Relaxed surfaces of CuSn2Sb3 (I-4m2)

Miller indices refer to the conventional cell with roughly a = 4.5 Å, c = 18.9 Å. A slab's termination, or an adsorbate's site, needn't be the most stable one. Unless it was free, the lattice is the bulk crystal's, which may come from another functional.

A (103) slab (4 Cu, 12 Sb and 8 Sn atoms), relaxed in r2SCAN+rVV10 with the first 12 atoms held:
24
Lattice="4.4842 0 0 -2.2421 11.5693 0 0 0 26.4859" pbc="T T F"
Sn 0 7.426 10.788
Cu 2.242 3.748 10.916
Sn 0 0.07 11.043
Sb 0 4.715 11.607
Sb 2.242 8.881 11.828
Sb 2.242 1.478 12.049
Sn 0 4.819 14.437
Cu 2.242 1.141 14.564
Sn 2.242 9.032 14.691
Sb 0 2.108 15.255
Sb 2.242 6.274 15.476
Sb 0 10.44 15.697
Sn 0 10.302 6.819
Sn 0 2.696 7.244
Cu 2.242 6.477 7.944
Sb 0 7.629 7.981
Sb 2.242 11.54 8.202
Sb 2.242 4.008 8.391
Sn 0 2.1 18.062
Cu 0 9.702 18.122
Sn 2.242 6.014 18.366
Sb 2.242 10.826 18.526
Sb 0 7.448 19.332
Sb 2.242 3.319 19.38

A (211) slab (6 Cu, 18 Sb and 12 Sn atoms), relaxed in r2SCAN+rVV10 with the first 14 atoms held:
36
Lattice="9.9328 0 0 -3.0366 9.5561 0 0 0 25.8096" pbc="T T F"
Sn 4.13 7.625 10.693
Sb -0.392 4.084 11.128
Sn -0.27 9.383 11.312
Sb 6.276 6.203 11.874
Cu 8.921 1.783 11.999
Sb 1.93 7.978 12.498
Sn 5.142 3.738 12.687
Sb 0.62 0.197 13.122
Sn 0.742 5.496 13.306
Sb 7.288 2.316 13.868
Cu 6.896 7.452 13.994
Sb 2.942 4.091 14.492
Sn 3.118 9.408 14.681
Sb -1.404 5.866 15.116
Sb 0.043 2.488 7.478
Sn 1.368 8.355 7.451
Sb 7.656 3.908 8.231
Sb 3.222 6.281 8.343
Sn 5.881 1.521 8.407
Cu 0.269 0.251 8.673
Sb -1.091 7.988 9.015
Sn 1.739 3.992 9.277
Sb 8.077 0.622 9.98
Cu 7.968 5.753 10.016
Sb 3.922 2.357 10.425
Sn 1.909 1.55 15.29
Sb 5.226 7.95 15.874
Cu 7.745 3.612 15.985
Sb 4.096 0.212 16.646
Sn 3.837 5.537 16.823
Sb -0.001 2.708 17.054
Cu 8.516 0.525 17.252
Sn -0.368 7.132 17.52
Sn 6.39 1.844 17.783
Sb 6.313 4.626 17.909
Sb 1.438 4.964 18.367

A (112) slab (5 Cu, 15 Sb and 10 Sn atoms), relaxed in r2SCAN+rVV10 with the first 12 atoms held:
30
Lattice="6.3416 0 0 0 9.9328 0 0 0 29.1132" pbc="T T F"
Sb 4.756 1.93 12.027
Cu 3.171 6.896 12.027
Sn 0 9.662 12.959
Sb 1.585 5.264 13.15
Sb 4.756 7.516 13.909
Sn 3.171 3.118 14.1
Sb 1.585 0.918 15.032
Cu 0 5.884 15.032
Sn 3.171 8.65 15.963
Sb 4.756 4.252 16.155
Sb 1.585 6.504 16.913
Sn 0 2.106 17.105
Sb 1.944 7.657 7.821
Sn 3.344 5.135 8.008
Sb 4.352 9.134 7.994
Sb 1.442 3 8.691
Cu 6.223 7.977 9.333
Sn 3.089 0.97 9.864
Sb 4.791 6.101 10.264
Sn 0.196 4.008 11.031
Sb 1.732 8.656 10.961
Sb 4.665 9.913 18.023
Cu 3.196 4.906 18.069
Sn 0.092 7.872 18.896
Sb 1.979 2.834 18.978
Sb 4.937 5.653 19.808
Cu 0.657 4.407 20.343
Sn 3.487 0.901 20.503
Sn 2.457 6.083 21.049
Sb 1.516 8.799 21.135

A (107) slab (5 Cu, 15 Sb and 10 Sn atoms), relaxed in r2SCAN+rVV10 with the first 15 atoms held:
30
Lattice="4.4842 0 0 -2.2421 18.3011 0 0 0 27.7387" pbc="T T F"
Sb 2.242 11.108 11.373
Sb 0 3.53 11.816
Sn 2.242 13.95 11.753
Sn 0 6.343 12.146
Cu 0 17.374 13.103
Sb 0 14.84 13.237
Sb 2.242 7.262 13.679
Sn 2.242 10.105 14.059
Sb 2.242 17.986 14.122
Sn 0 2.497 14.453
Cu 0 13.529 15.409
Sb 0 10.995 15.543
Sb 2.242 3.417 15.986
Sn 2.242 6.259 16.366
Sb 2.242 14.14 16.428
Sb 2.242 4.284 8.093
Sn 0 2.643 8.708
Cu 2.242 6.495 9.263
Sn 2.242 18.075 9.252
Sb 0 7.572 9.615
Sn 0 10.493 9.618
Cu 2.242 3.015 10.553
Sb 2.242 0.385 10.953
Sn 2.242 16.921 16.823
Cu 0 9.737 17.749
Sb 0 7.167 17.834
Sb 2.242 10.596 18.53
Sb 0 17.345 18.591
Sn 2.242 13.416 19.102
Sb 0 14.901 20.167

A (104) slab (14 Cu, 42 Sb and 28 Sn atoms), relaxed in r2SCAN+rVV10 with the first 30 atoms held:
84
Lattice="8.9684 0 0 0 26.0029 0 0 0 25.2296" pbc="T T F"
Cu 2.242 5.268 10.777
Cu 6.726 5.268 10.777
Sb 0 24.771 10.777
Sb 4.484 24.771 10.777
Sn 0 8.928 11.167
Sn 4.484 8.928 11.167
Sb 2.242 2.861 11.58
Sb 6.726 2.861 11.58
Sb 0 6.129 11.596
Sb 4.484 6.129 11.596
Sn 2.242 13.063 12.01
Sn 6.726 13.063 12.01
Sb 2.242 10.223 12.4
Sb 6.726 10.223 12.4
Cu 0 16.723 12.4
Cu 4.484 16.723 12.4
Sn 2.242 20.383 12.79
Sn 6.726 20.383 12.79
Sb 0 14.316 13.204
Sb 4.484 14.316 13.204
Sb 2.242 17.584 13.22
Sb 6.726 17.584 13.22
Sn 0 24.518 13.633
Sn 4.484 24.518 13.633
Cu 2.242 2.175 14.023
Cu 6.726 2.175 14.023
Sb 0 21.677 14.023
Sb 4.484 21.677 14.023
Sn 0 5.835 14.413
Sn 4.484 5.835 14.413
Sb 5.709 1.91 7.558
Sb 8.571 1.847 7.681
Sn 0.325 12.418 7.686
Sn 4.691 12.406 7.674
Sb 2.903 5.962 8.194
Sb 7.434 6.31 8.294
Cu 2.533 8.437 8.314
Cu 7.017 8.763 8.33
Sn 2.421 16.254 8.297
Sb 0.361 9.622 8.435
Sb 4.718 9.61 8.43
Sn 0.586 4.476 8.461
Sn 5.357 4.552 8.478
Sn 6.923 16.247 8.903
Sb 6.984 13.377 9.191
Sb 2.515 13.501 9.233
Sn 2.243 23.781 9.201
Sn 6.719 23.774 9.212
Cu 0.018 19.832 9.806
Cu 4.498 19.839 9.8
Sb 4.535 17.334 9.943
Sb 0.318 17.344 9.958
Sb 2.265 20.982 10.014
Sb 6.753 20.961 10.01
Sn 4.57 1.57 10.261
Sn 8.944 1.55 10.47
Sb 8.965 3.051 14.782
Sb 4.548 3.084 14.872
Sb 2.278 25.763 14.857
Sb 6.779 25.83 14.883
Sn 2.089 9.625 15.208
Sn 6.577 9.616 15.207
Cu 3.813 13.074 15.392
Cu 8.308 13.068 15.372
Sb 6.071 14.151 15.844
Sb 2.231 6.843 15.89
Sb 6.716 6.838 15.893
Sb 1.58 14.153 15.89
Sn 6.353 17.065 15.937
Sn 1.849 17.053 15.953
Sb 4.315 10.813 16.463
Sb 8.792 10.816 16.466
Sn 4.175 20.89 16.79
Sn 8.641 20.908 16.79
Sn 2.784 2.163 16.884
Cu 1.541 24.243 16.857
Cu 6.065 24.386 16.917
Sb 4.122 18.073 17.406
Sb 8.6 18.087 17.423
Sb 3.77 25.383 17.371
Sb 8.356 25.5 17.371
Sn 8.831 2.429 17.604
Sb 6.393 22.127 18.04
Sb 1.918 22.06 18.073

A (103) slab (8 Cu, 24 Sb and 16 Sn atoms), relaxed in r2SCAN+rVV10 with the first 18 atoms held:
48
Lattice="4.4842 0 0 0 23.1386 0 0 0 28.8738" pbc="T T F"
Sb 0 4.715 11.607
Sb 2.242 16.284 11.607
Sb 2.242 8.881 11.828
Sb 0 20.45 11.828
Sb 2.242 1.478 12.049
Sb 0 13.047 12.049
Sn 0 4.819 14.437
Sn 2.242 16.389 14.437
Cu 2.242 1.141 14.564
Cu 0 12.71 14.564
Sn 2.242 9.032 14.691
Sn 0 20.601 14.691
Sb 0 2.108 15.255
Sb 2.242 13.677 15.255
Sb 2.242 6.274 15.476
Sb 0 17.843 15.476
Sb 0 10.44 15.697
Sb 2.242 22.009 15.697
Sn 0 10.825 6.857
Sn 2.242 15.097 7.333
Sb 0 8.049 7.913
Sb 2.242 19.971 7.885
Cu 2.242 6.922 8.08
Sb 2.242 4.402 8.151
Sb 2.242 12.199 8.16
Sb 0 21.933 8.161
Sb 0 16.377 8.672
Sn 0 2.763 8.932
Cu 0 18.979 8.89
Cu 2.242 3.721 10.738
Sn 0 7.457 10.677
Sn 2.242 18.999 10.729
Sn 0 0.074 10.802
Sn 2.242 11.689 10.96
Cu 0 15.329 11.006
Sn 2.242 14.146 18.041
Sn 0 2.142 18.063
Sb 2.242 11.27 18.106
Cu 2.242 21.397 18.145
Sn 2.242 6.024 18.331
Cu 0 9.83 18.349
Sn 0 17.82 18.366
Sb 0 22.47 18.573
Sb 2.242 3.355 19.391
Sb 2.242 19.187 19.406
Sb 0 7.449 19.494
Sb 0 15.179 19.468
Sn 2.242 9.541 20.279

A (213) slab (6 Cu, 18 Sb and 12 Sn atoms), relaxed in r2SCAN+rVV10 with the first 12 atoms held:
36
Lattice="9.9328 0 0 1.0122 9.9757 0 0 0 24.4911" pbc="T T F"
Sb 0.62 3.968 10.96
Sb 3.954 0.607 11.076
Sb 8.3 7.221 11.192
Sn 2.766 8.79 11.487
Cu 8.921 2.118 11.554
Sn 6.154 5.423 11.62
Sb 9.541 0.04 12.871
Sb 3.954 6.654 12.986
Sb 7.288 3.292 13.102
Sn 1.754 4.861 13.397
Sn 5.142 1.494 13.531
Cu 8.921 8.165 13.464
Sb 1.222 2.138 7.321
Sn 7.13 3.183 7.279
Sn 4.285 6.738 7.523
Sb 9.686 4.516 7.712
Sb 7.082 7.246 7.988
Cu 0.234 0.128 8.475
Sb 1.966 7.795 9.004
Sb 5.149 4.499 9.08
Sb 8.165 1.421 9.289
Sn 2.832 2.805 9.572
Cu 10.062 6.123 9.689
Sn 7.174 9.435 9.687
Sb 9.546 6.105 14.793
Sb 7.016 9.134 14.831
Sb 3.128 2.899 15.016
Sn 0.948 1.007 15.19
Cu 7.982 4.237 15.371
Sn 4.805 7.429 15.63
Cu 7.445 0.509 16.417
Sn 6.048 2.883 16.57
Sn 9.909 8.223 16.772
Sb 9.097 2.364 16.943
Sb 6.596 5.675 17.044
Sb 2.793 8.965 17.001

A (105) slab (10 Cu, 30 Sb and 20 Sn atoms), relaxed in r2SCAN+rVV10 with the first 20 atoms held:
60
Lattice="8.9684 0 0 -2.2421 14.6383 0 0 0 28.4357" pbc="T T F"
Cu 0 12.106 12.113
Cu 4.484 12.106 12.113
Sb 0 9.625 12.645
Sb 4.484 9.625 12.645
Sn 0 1.062 12.907
Sn 4.484 1.062 12.907
Sb 2.242 12.87 13.024
Sb 6.726 12.87 13.024
Sn 2.242 5.078 14.203
Sn 6.726 5.078 14.203
Sb 2.242 2.211 14.276
Sb 6.726 2.211 14.276
Cu 0 8.672 14.997
Cu 4.484 8.672 14.997
Sb 0 6.191 15.529
Sb 4.484 6.191 15.529
Sn 2.242 12.266 15.791
Sn 6.726 12.266 15.791
Sb 2.242 9.436 15.907
Sb 6.726 9.436 15.907
Sn -0.074 8.18 6.846
Sn 4.556 8.184 6.843
Sb -0.8 5.377 7.393
Sb 5.273 5.381 7.408
Sn 2.238 11.905 7.849
Sb 2.241 9.005 8.44
Sb 6.725 9.242 8.449
Sn 6.726 12.058 8.722
Sb 0.217 12.926 9.704
Sb 4.264 12.92 9.704
Cu 2.259 0.776 9.867
Cu 6.711 0.768 9.861
Sn -0.079 4.606 10.045
Sn 4.566 4.662 10.074
Sb -0.001 1.752 10.155
Sb 4.488 1.827 10.172
Sn 2.239 8.641 11.223
Sn 6.729 8.649 11.23
Sb 2.228 5.768 11.376
Sb 6.747 5.778 11.498
Sn 2.243 1.485 17.056
Sn 6.727 1.49 17.058
Sb 0 13.273 17.233
Sb 4.485 13.277 17.231
Cu 0.004 5.201 17.841
Cu 4.482 5.199 17.839
Sb 0.003 2.692 18.296
Sb 4.484 2.69 18.299
Sb 2.244 5.998 18.598
Sb 6.727 5.997 18.575
Sn 2.242 8.813 18.648
Sn 6.727 8.819 18.639
Cu -0.004 0.784 19.852
Cu 4.483 0.785 19.86
Sn 0.005 12.38 20.006
Sn 4.479 12.383 20.005
Sb -0.001 9.553 20.255
Sb 4.485 9.556 20.252
Sb 6.726 13.47 21.34
Sb 2.242 13.472 21.351

A (101) slab (4 Cu, 12 Sb and 8 Sn atoms), relaxed in r2SCAN+rVV10 with the first 12 atoms held:
24
Lattice="4.4842 0 0 -2.2421 9.6764 0 0 0 30.4992" pbc="T T F"
Sn 0 5.278 11.502
Sb 2.242 6.962 11.903
Sn 2.242 1.281 12.855
Sb 0 3.02 13.269
Cu 2.242 7.598 14.36
Sb 0 8.754 14.635
Sn 0 4.239 15.864
Sb 2.242 5.923 16.265
Sn 2.242 0.242 17.217
Sb 0 1.981 17.631
Cu 2.242 6.559 18.722
Sb 0 7.715 18.997
Sb 2.242 8.129 7.428
Sn 0 6.477 7.689
Sn 2.242 2.274 8.08
Sb 0 3.945 8.979
Cu 2.242 8.628 9.967
Sb 2.242 0.267 10.2
Sn 0 2.906 20.384
Sb 2.242 4.71 20.432
Sn 0 8.899 21.567
Sb 0 0.853 22.362
Cu 2.242 5.912 22.603
Sb 0 6.61 23.231

A (001) slab (4 Cu, 12 Sb and 8 Sn atoms), relaxed in r2SCAN+rVV10 with the first 10 atoms held:
24
Lattice="6.3416 0 0 0 6.3416 0 0 0 31.3185" pbc="T T F"
Cu 0 0 11.847
Cu 3.171 3.171 11.847
Sb 1.585 1.585 13.035
Sb 4.756 4.756 13.035
Sn 3.171 0 14.765
Sn 0 3.171 14.765
Sb 4.756 1.585 16.553
Sb 1.585 4.756 16.553
Sn 0 0 18.341
Sn 3.171 3.171 18.341
Sb 2.145 2.133 7.147
Sb 4.205 4.195 7.142
Sn 0.002 3.164 8.84
Sn 3.175 6.333 8.842
Sb 4.794 1.546 10.613
Sb 1.543 4.792 10.612
Sb 1.505 1.664 20.063
Sb 4.612 4.888 20.115
Cu 6.294 3.359 21.14
Cu 3.06 0.109 21.377
Sb 5.008 1.525 22.369
Sb 1.804 4.433 22.511
Sn 1.257 0.698 23.441
Sn 3.269 2.748 24.354

A (314) slab (8 Cu, 24 Sb and 16 Sn atoms), relaxed in r2SCAN+rVV10 with the first 19 atoms held:
48
Lattice="9.9328 0 0 2.0244 14.035 0 0 0 24.8059" pbc="T T F"
Sn 1.754 4.045 10.361
Sb 10.553 9.223 10.541
Cu 8.921 7.31 10.877
Sb 8.3 12.413 11.213
Sn 6.154 10.574 11.393
Sb 2.942 1.725 11.556
Sn 2.766 13.928 11.719
Sb 9.541 5.071 11.899
Cu 7.908 3.157 12.235
Sb 7.288 8.261 12.571
Sn 5.142 6.422 12.751
Sb 3.954 11.608 12.914
Sn 1.754 9.776 13.077
Sb 8.528 0.919 13.257
Cu 8.921 13.04 13.593
Sb 6.276 4.109 13.929
Sn 4.13 2.27 14.108
Sb 2.942 7.456 14.272
Sn 10.674 5.624 14.435
Sn 3.957 12.003 7.436
Sb 6.528 13.408 7.387
Sn 7.221 8.79 7.643
Sb 10.128 4.08 7.94
Sn 5.793 4.55 8.198
Sb 8.439 11.399 8.198
Cu 9.216 1.892 8.842
Sb 8.16 6.097 8.815
Sn 2.551 7.944 8.772
Sb 4.837 9.699 9.016
Sb 1.997 13.505 9.082
Cu 10.37 11.644 9.812
Sn 5.029 0.596 9.887
Sb 7.029 2.612 9.943
Sb 4.008 5.81 10.151
Sb 9.569 10.765 14.667
Cu 7.814 8.993 14.949
Sb 6.908 13.757 14.915
Sn 4.718 12.077 15.627
Sn 9.858 1.72 15.651
Sb 2.123 3.507 15.796
Sn 5.793 7.504 15.95
Cu 7.267 5.252 15.97
Sb 9.032 7.06 16.268
Cu 6.536 0.786 16.465
Sn 10.034 12.701 16.659
Sb 6.449 10.14 16.837
Sb 7.664 2.936 16.996
Sb 2.798 13.485 17.206

A (321) slab (9 Cu, 27 Sb and 18 Sn atoms), relaxed in r2SCAN+rVV10 with the first 20 atoms held:
54
Lattice="9.9328 0 0 4.8717 15.3555 0 0 0 25.0991" pbc="T T F"
Sb 7.516 10.334 10.513
Sn 5.142 4.314 10.863
Sb 4.252 12.532 10.977
Sn 10.674 6.137 11.248
Sb 9.838 14.373 11.366
Cu 6.896 8.166 11.676
Sb 0.62 0.859 11.754
Sn 13.051 10.194 12.104
Sb 7.288 3.057 12.218
Sn 8.65 12.018 12.489
Sb 2.942 4.898 12.607
Cu 4.872 14.046 12.917
Sb 8.528 6.739 12.995
Sn 6.154 0.719 13.345
Sb 5.264 8.937 13.459
Sn 1.754 2.542 13.73
Sb 10.85 10.778 13.848
Cu 7.908 4.571 14.158
Sb 6.504 12.62 14.236
Sn 4.13 6.599 14.586
Sn 2.499 4.708 7.369
Sb 11.493 11.564 7.582
Sb 4.188 10.489 8.046
Sb 6.181 14.215 8.07
Sn 7.324 2.932 8.288
Sn 3.766 7.508 8.288
Sb 8.731 0.336 8.486
Sn 9.622 9.496 8.615
Sb 4.213 2.664 8.751
Cu 8.053 5.445 8.769
Sb 10.213 4.254 9.226
Cu 5.951 11.926 9.24
Sn 11.973 13.568 9.547
Sb 6.131 6.723 9.755
Sn 2.78 0.408 9.968
Sb 11.811 8.468 10.223
Cu 8.859 2.165 10.373
Sb 13.045 14.634 14.607
Sn 9.815 8.354 14.975
Sb 3.98 1.364 15.199
Cu 6.246 10.344 15.362
Sb 9.626 3.235 15.561
Sb 6.26 5.387 15.935
Cu 6.356 7.978 15.927
Sn 11.863 12.408 15.98
Cu 9.531 0.779 16.107
Sn 7.825 14.118 16.229
Sb 12.075 7.393 16.489
Sn 1.944 4.586 16.647
Sb 4.61 11.705 16.878
Sb 8.188 9.637 16.951
Sn 4.565 3.402 17.353
Sb 9.489 12.21 17.628
Sb 5.347 14.335 17.663
